Relaxed crystal structures

La2ZnBi4 (P-4m2), relaxed in r2SCAN:
{"group": "P-4m2", "cell": {"a": 4.596, "c": 10.27}, "sites": [["La", "2g", 0, 0.5, 0.2406], ["Zn", "1a", 0, 0, 0], ["Bi", "1c", 0.5, 0.5, 0.5], ["Bi", "1d", 0, 0, 0.5], ["Bi", "2g", 0, 0.5, 0.8487]]}

Ho2ZnSb4 (P-4m2), relaxed in r2SCAN:
{"group": "P-4m2", "cell": {"a": 4.25, "c": 10.091}, "sites": [["Ho", "2g", 0, 0.5, 0.2551], ["Zn", "1a", 0, 0, 0], ["Sb", "1c", 0.5, 0.5, 0.5], ["Sb", "1d", 0, 0, 0.5], ["Sb", "2g", 0, 0.5, 0.8415]]}

La2ZnSb4 (P-4m2), relaxed in r2SCAN:
{"group": "P-4m2", "cell": {"a": 4.424, "c": 10.336}, "sites": [["La", "2g", 0, 0.5, 0.2485], ["Zn", "1a", 0, 0, 0], ["Sb", "1c", 0.5, 0.5, 0.5], ["Sb", "1d", 0, 0, 0.5], ["Sb", "2g", 0, 0.5, 0.8543]]}

Rh4ZnSi2 (C2/m), relaxed in r2SCAN:
{"group": "C2/m", "cell": {"a": 11.583, "b": 2.937, "c": 6.318, "beta": 115.59}, "sites": [["Rh", "4i", 0.4184, 0, 0.2492], ["Rh", "4i", 0.6886, 0, 0.2651], ["Zn", "2a", 0, 0, 0], ["Si", "4i", 0.0992, 0, 0.4552]]}
